Relaxed structures: P-4m2 InGaSb2(100) [zincblende (110)] on Fm-3m NaF(100)

3 cells of InGaSb2(100) on 8 of NaF(100), with [001] along [011]; the film is strained by +0.6% and −3.6% in the plane and +0.7% along its normal. The learned potential PET-MAD placed the film on the substrate, for up to three pairs of terminations. DFT then relaxed up to 6 Å on each side of the interface, with the rest of the substrate held and the rest of the film rigid, and the same atoms of each slab alone.

The interface (64 F, 15 Ga, 15 In, 64 Na and 30 Sb atoms), relaxed in r2SCAN+rVV10:
188
Lattice="6.4288 0 0 0 12.8575 0 0 0 53.76" pbc="T T F"
Na 1.608 1.605 7.097
Na 4.822 1.605 7.097
F 0.002 3.213 7.061
F 3.216 3.213 7.061
Na 1.608 4.819 7.097
Na 4.822 4.819 7.097
F 0.002 6.427 7.061
F 3.216 6.427 7.061
Na 1.608 8.033 7.097
Na 4.822 8.033 7.097
F 0.002 9.641 7.061
F 3.216 9.641 7.061
Na 1.608 11.248 7.097
Na 4.822 11.248 7.097
F 0.002 12.856 7.061
F 3.216 12.856 7.061
Na 0.006 0.003 9.371
Na 3.22 0.003 9.371
F 1.615 1.611 9.377
F 4.829 1.611 9.377
Na 0.006 3.217 9.371
Na 3.22 3.217 9.371
F 1.615 4.825 9.377
F 4.829 4.825 9.377
Na 0.006 6.432 9.371
Na 3.22 6.432 9.371
F 1.615 8.04 9.377
F 4.829 8.04 9.377
Na 0.006 9.646 9.371
Na 3.22 9.646 9.371
F 1.615 11.254 9.377
F 4.829 11.254 9.377
F 0 0 11.666
F 3.214 0 11.666
Na 1.607 1.607 11.666
Na 4.822 1.607 11.666
F 0 3.214 11.666
F 3.214 3.214 11.666
Na 1.607 4.822 11.666
Na 4.822 4.822 11.666
F 0 6.429 11.666
F 3.214 6.429 11.666
Na 1.607 8.036 11.666
Na 4.822 8.036 11.666
F 0 9.643 11.666
F 3.214 9.643 11.666
Na 1.607 11.25 11.666
Na 4.822 11.25 11.666
Na 0 0 13.939
Na 3.214 0 13.939
F 1.607 1.607 13.939
F 4.822 1.607 13.939
Na 0 3.214 13.939
Na 3.214 3.214 13.939
F 1.607 4.822 13.939
F 4.822 4.822 13.939
Na 0 6.429 13.939
Na 3.214 6.429 13.939
F 1.607 8.036 13.939
F 4.822 8.036 13.939
Na 0 9.643 13.939
Na 3.214 9.643 13.939
F 1.607 11.25 13.939
F 4.822 11.25 13.939
F 0 0 16.212
F 3.214 0 16.212
Na 1.607 1.607 16.212
Na 4.822 1.607 16.212
F 0 3.214 16.212
F 3.214 3.214 16.212
Na 1.607 4.822 16.212
Na 4.822 4.822 16.212
F 0 6.429 16.212
F 3.214 6.429 16.212
Na 1.607 8.036 16.212
Na 4.822 8.036 16.212
F 0 9.643 16.212
F 3.214 9.643 16.212
Na 1.607 11.25 16.212
Na 4.822 11.25 16.212
Na 3.219 0.006 18.5
Na 6.422 0.004 18.5
F 1.605 1.624 18.5
F 4.822 1.628 18.508
Na 0 3.213 18.514
Na 3.211 3.214 18.512
F 1.603 4.824 18.526
F 4.822 4.824 18.481
Na 0 6.435 18.513
Na 3.211 6.433 18.51
F 1.605 8.024 18.498
F 4.822 8.021 18.506
Na 3.219 9.643 18.498
Na 6.422 9.645 18.498
F 1.607 11.253 18.474
F 4.821 11.253 18.483
Na 4.828 4.826 20.701
Na 1.604 11.255 20.74
F 3.224 0.018 20.757
F 6.417 0.013 20.762
Na 1.596 1.617 20.784
Na 4.828 1.608 20.835
F 3.244 3.256 20.84
Na 1.589 4.827 20.839
F 3.243 6.396 20.835
Na 1.596 8.036 20.778
Na 4.827 8.045 20.83
F 3.224 9.635 20.754
F 6.416 9.641 20.758
Na 4.822 11.255 20.788
F 6.392 3.252 20.865
F 6.391 6.401 20.861
F 1.605 11.254 22.926
F 1.606 1.57 22.981
F 1.603 8.085 22.971
F 4.822 1.628 23.128
Na 3.169 3.171 23.14
F 1.591 4.831 23.07
Na 3.168 6.489 23.134
F 4.82 8.031 23.118
Na 0.011 9.671 23.089
Na 3.201 9.668 23.056
F 4.821 11.256 23.062
Na 0.013 12.84 23.096
Na 3.203 12.844 23.058
Na 0.055 3.16 23.307
Na 0.05 6.498 23.302
F 4.702 4.847 24.108
Sb 2.108 2.736 26.13
Sb 2.118 7.024 26.122
Sb 2.132 11.31 26.11
In 3.894 4.874 26.255
In 3.709 0.609 26.796
In 3.712 9.155 26.796
Sb 5.775 4.884 28.38
Sb 5.878 0.628 28.506
Ga 0.97 2.812 28.505
Ga 0.976 6.954 28.495
Sb 5.882 9.139 28.504
Ga 0.963 11.314 28.5
In 4.138 0.608 30.726
In 4.164 4.887 30.689
In 4.14 9.16 30.724
Sb 2.374 2.76 30.755
Sb 2.372 7.011 30.753
Sb 2.378 11.313 30.751
Sb 5.807 0.598 32.969
Ga 0.909 2.74 32.968
Sb 5.807 4.884 32.969
Ga 0.909 7.026 32.968
Sb 5.807 9.169 32.969
Ga 0.909 11.312 32.968
In 4.134 0.597 35.207
Sb 2.367 2.742 35.206
In 4.134 4.883 35.207
Sb 2.367 7.028 35.206
In 4.134 9.168 35.207
Sb 2.367 11.314 35.206
Sb 5.807 0.598 37.444
Ga 0.909 2.74 37.443
Sb 5.807 4.884 37.444
Ga 0.909 7.026 37.443
Sb 5.807 9.169 37.444
Ga 0.909 11.312 37.443
In 4.134 0.597 39.682
Sb 2.367 2.742 39.681
In 4.134 4.883 39.682
Sb 2.367 7.028 39.681
In 4.134 9.168 39.682
Sb 2.367 11.314 39.681
Sb 5.807 0.598 41.92
Ga 0.909 2.74 41.919
Sb 5.807 4.884 41.92
Ga 0.909 7.026 41.919
Sb 5.807 9.169 41.92
Ga 0.909 11.312 41.919
Sb 2.419 2.738 44.095
Sb 2.419 7.024 44.095
Sb 2.419 11.31 44.095
In 4.217 0.596 44.269
In 4.217 4.882 44.269
In 4.217 9.168 44.269
Ga 0.466 2.735 45.836
Ga 0.466 7.021 45.836
Ga 0.466 11.306 45.836
Sb 5.664 0.592 46.719
Sb 5.664 4.878 46.719
Sb 5.664 9.164 46.719

The strained slab of P-4m2 InGaSb2(100) [zincblende (110)] alone (15 Ga, 15 In and 30 Sb atoms), relaxed in r2SCAN+rVV10:
60
Lattice="6.4288 0 0 0 12.8575 0 0 0 34.56" pbc="T T F"
Sb 2.089 2.744 6.936
Sb 2.09 7.031 6.936
Sb 2.09 11.317 6.935
In 3.624 0.602 7.714
In 3.623 4.888 7.715
In 3.624 9.175 7.715
Ga 0.922 2.748 9.337
Ga 0.923 7.033 9.337
Ga 0.923 11.319 9.337
Sb 5.806 0.604 9.412
Sb 5.806 4.891 9.412
Sb 5.806 9.176 9.413
In 4.1 0.609 11.647
Sb 2.32 2.752 11.633
In 4.1 4.894 11.646
Sb 2.321 7.038 11.633
In 4.099 9.181 11.647
Sb 2.32 11.325 11.633
Sb 5.776 0.607 13.875
Ga 0.878 2.749 13.874
Sb 5.776 4.893 13.875
Ga 0.878 7.035 13.874
Sb 5.776 9.178 13.875
Ga 0.878 11.321 13.874
In 4.103 0.606 16.113
Sb 2.336 2.751 16.112
In 4.103 4.892 16.113
Sb 2.336 7.037 16.112
In 4.103 9.177 16.113
Sb 2.336 11.323 16.112
Ga 0.878 2.749 18.349
Ga 0.878 7.035 18.349
Ga 0.878 11.321 18.349
Sb 5.776 0.607 18.35
Sb 5.776 4.893 18.35
Sb 5.776 9.178 18.35
In 4.103 0.606 20.589
Sb 2.336 2.751 20.587
In 4.103 4.892 20.589
Sb 2.336 7.037 20.587
In 4.103 9.177 20.589
Sb 2.336 11.323 20.587
Sb 5.776 0.607 22.826
Ga 0.878 2.749 22.825
Sb 5.776 4.893 22.826
Ga 0.878 7.035 22.825
Sb 5.776 9.178 22.826
Ga 0.878 11.321 22.825
Sb 2.387 2.747 25.001
Sb 2.387 7.033 25.001
Sb 2.387 11.319 25.001
In 4.186 0.605 25.175
In 4.186 4.891 25.175
In 4.186 9.177 25.175
Ga 0.434 2.744 26.742
Ga 0.434 7.029 26.742
Ga 0.434 11.315 26.742
Sb 5.633 0.601 27.625
Sb 5.633 4.887 27.625
Sb 5.633 9.172 27.625

The interface (64 F, 15 Ga, 15 In, 64 Na and 30 Sb atoms), relaxed in r2SCAN+rVV10:
188
Lattice="6.4288 0 0 0 12.8575 0 0 0 53.76" pbc="T T F"
Na 1.608 1.605 6.935
Na 4.822 1.605 6.935
F 0.002 3.213 6.899
F 3.216 3.213 6.899
Na 1.608 4.819 6.935
Na 4.822 4.819 6.935
F 0.002 6.427 6.899
F 3.216 6.427 6.899
Na 1.608 8.033 6.935
Na 4.822 8.033 6.935
F 0.002 9.641 6.899
F 3.216 9.641 6.899
Na 1.608 11.248 6.935
Na 4.822 11.248 6.935
F 0.002 12.856 6.899
F 3.216 12.856 6.899
Na 0.006 0.003 9.209
Na 3.22 0.003 9.209
F 1.615 1.611 9.215
F 4.829 1.611 9.215
Na 0.006 3.217 9.209
Na 3.22 3.217 9.209
F 1.615 4.825 9.215
F 4.829 4.825 9.215
Na 0.006 6.432 9.209
Na 3.22 6.432 9.209
F 1.615 8.04 9.215
F 4.829 8.04 9.215
Na 0.006 9.646 9.209
Na 3.22 9.646 9.209
F 1.615 11.254 9.215
F 4.829 11.254 9.215
F 0 0 11.503
F 3.214 0 11.503
Na 1.607 1.607 11.503
Na 4.822 1.607 11.503
F 0 3.214 11.503
F 3.214 3.214 11.503
Na 1.607 4.822 11.503
Na 4.822 4.822 11.503
F 0 6.429 11.503
F 3.214 6.429 11.503
Na 1.607 8.036 11.503
Na 4.822 8.036 11.503
F 0 9.643 11.503
F 3.214 9.643 11.503
Na 1.607 11.25 11.503
Na 4.822 11.25 11.503
Na 0 0 13.776
Na 3.214 0 13.776
F 1.607 1.607 13.776
F 4.822 1.607 13.776
Na 0 3.214 13.776
Na 3.214 3.214 13.776
F 1.607 4.822 13.776
F 4.822 4.822 13.776
Na 0 6.429 13.776
Na 3.214 6.429 13.776
F 1.607 8.036 13.776
F 4.822 8.036 13.776
Na 0 9.643 13.776
Na 3.214 9.643 13.776
F 1.607 11.25 13.776
F 4.822 11.25 13.776
F 0 0 16.049
F 3.214 0 16.049
Na 1.607 1.607 16.049
Na 4.822 1.607 16.049
F 0 3.214 16.049
F 3.214 3.214 16.049
Na 1.607 4.822 16.049
Na 4.822 4.822 16.049
F 0 6.429 16.049
F 3.214 6.429 16.049
Na 1.607 8.036 16.049
Na 4.822 8.036 16.049
F 0 9.643 16.049
F 3.214 9.643 16.049
Na 1.607 11.25 16.049
Na 4.822 11.25 16.049
Na 0.002 0.002 18.34
Na 3.214 0.002 18.341
F 1.609 1.609 18.344
F 4.822 1.609 18.342
Na 0.002 3.214 18.339
Na 3.214 3.215 18.342
F 1.608 4.822 18.341
F 4.822 4.822 18.339
Na 0.002 6.428 18.337
Na 3.213 6.429 18.336
F 1.607 8.037 18.338
F 4.823 8.037 18.335
Na 0.002 9.645 18.337
Na 3.214 9.645 18.336
F 1.608 11.253 18.34
F 4.823 11.253 18.339
F 0.003 0.006 20.63
F 3.212 0.004 20.637
Na 1.611 1.611 20.645
Na 4.819 1.611 20.632
F 0.004 3.217 20.63
F 3.213 3.219 20.638
Na 1.609 4.826 20.638
Na 4.821 4.827 20.626
F 0.004 6.432 20.627
F 3.211 6.433 20.622
Na 1.607 8.04 20.63
Na 4.822 8.04 20.616
F 0.004 9.648 20.626
F 3.211 9.647 20.622
Na 1.607 11.254 20.635
Na 4.821 11.254 20.627
Na 3.22 0 22.928
Na 6.418 0.006 22.901
F 4.815 1.612 22.921
Na 3.221 3.224 22.931
Na 6.417 3.22 22.9
F 4.814 4.838 22.908
Na 3.22 6.439 22.901
Na 6.419 6.436 22.908
F 1.61 8.042 22.94
F 4.812 8.042 22.887
Na 3.22 9.645 22.9
Na 6.419 9.647 22.908
F 4.814 11.245 22.907
F 1.611 1.612 22.964
F 1.611 4.836 22.954
F 1.61 11.247 22.951
Sb 0.05 7.995 26.142
Sb 0.037 3.708 26.173
Sb 0.038 12.28 26.171
Ga 1.268 5.851 27.043
Ga 1.27 10.136 27.045
Ga 1.261 1.565 27.058
In 4.978 3.71 28.588
In 4.994 7.996 28.566
In 4.979 12.284 28.586
Sb 3.204 1.567 28.825
Sb 3.207 5.859 28.816
Sb 3.209 10.135 28.817
Sb 0.151 3.713 30.927
Sb 0.147 7.996 30.922
Sb 0.151 12.279 30.927
Ga 1.69 1.567 31.019
Ga 1.693 5.857 31.015
Ga 1.694 10.136 31.015
Sb 3.174 1.567 33.211
In 4.941 3.708 33.212
Sb 3.174 5.853 33.211
In 4.941 7.994 33.212
Sb 3.174 10.139 33.211
In 4.941 12.279 33.212
Ga 1.716 1.565 35.449
Sb 0.185 3.709 35.45
Ga 1.716 5.851 35.449
Sb 0.185 7.995 35.45
Ga 1.716 10.137 35.449
Sb 0.185 12.28 35.45
Sb 3.174 1.567 37.687
In 4.941 3.708 37.688
Sb 3.174 5.853 37.687
In 4.941 7.994 37.688
Sb 3.174 10.139 37.687
In 4.941 12.279 37.688
Ga 1.716 1.565 39.924
Sb 0.185 3.709 39.925
Ga 1.716 5.851 39.924
Sb 0.185 7.995 39.925
Ga 1.716 10.137 39.924
Sb 0.185 12.28 39.925
Sb 3.174 1.567 42.162
In 4.941 3.708 42.163
Sb 3.174 5.853 42.162
In 4.941 7.994 42.163
Sb 3.174 10.139 42.162
In 4.941 12.279 42.163
Sb 0.23 3.706 44.391
Sb 0.23 7.992 44.391
Sb 0.23 12.278 44.391
Ga 1.777 1.563 44.459
Ga 1.777 5.849 44.459
Ga 1.777 10.135 44.459
In 4.477 3.703 46.089
In 4.477 7.989 46.089
In 4.477 12.275 46.089
Sb 2.941 1.56 46.864
Sb 2.941 5.846 46.864
Sb 2.941 10.132 46.864

The strained slab of P-4m2 InGaSb2(100) [zincblende (110)] alone (15 Ga, 15 In and 30 Sb atoms), relaxed in r2SCAN+rVV10:
60
Lattice="6.4288 0 0 0 12.8575 0 0 0 34.56" pbc="T T F"
Sb 0.02 3.706 6.92
Sb 0.018 7.991 6.919
Sb 0.021 12.277 6.921
Ga 1.238 1.563 7.829
Ga 1.238 5.849 7.829
Ga 1.238 10.133 7.829
In 4.97 3.708 9.35
In 4.97 7.994 9.349
In 4.97 12.28 9.35
Sb 3.192 1.565 9.588
Sb 3.191 5.851 9.588
Sb 3.191 10.137 9.588
Sb 0.141 3.709 11.694
Sb 0.141 7.994 11.694
Sb 0.142 12.28 11.694
Ga 1.684 1.566 11.786
Ga 1.684 5.852 11.786
Ga 1.684 10.137 11.786
Sb 3.165 1.567 13.979
In 4.932 3.708 13.981
Sb 3.165 5.853 13.979
In 4.932 7.994 13.981
Sb 3.165 10.139 13.979
In 4.932 12.28 13.981
Ga 1.707 1.565 16.217
Sb 0.176 3.709 16.218
Ga 1.707 5.851 16.217
Sb 0.176 7.995 16.218
Ga 1.707 10.137 16.217
Sb 0.176 12.281 16.218
Sb 3.165 1.567 18.455
In 4.932 3.708 18.456
Sb 3.165 5.853 18.455
In 4.932 7.994 18.456
Sb 3.165 10.139 18.455
In 4.932 12.28 18.456
Ga 1.707 1.565 20.693
Sb 0.176 3.709 20.694
Ga 1.707 5.851 20.693
Sb 0.176 7.995 20.694
Ga 1.707 10.137 20.693
Sb 0.176 12.281 20.694
Sb 3.165 1.567 22.931
In 4.932 3.708 22.932
Sb 3.165 5.853 22.931
In 4.932 7.994 22.932
Sb 3.165 10.139 22.931
In 4.932 12.28 22.932
Ga 1.768 1.564 25.228
Sb 0.221 3.706 25.16
Ga 1.768 5.849 25.228
Sb 0.221 7.992 25.16
Ga 1.768 10.135 25.228
Sb 0.221 12.278 25.16
In 4.468 3.704 26.857
In 4.468 7.989 26.857
In 4.468 12.275 26.857
Sb 2.933 1.56 27.633
Sb 2.933 5.846 27.633
Sb 2.933 10.132 27.633
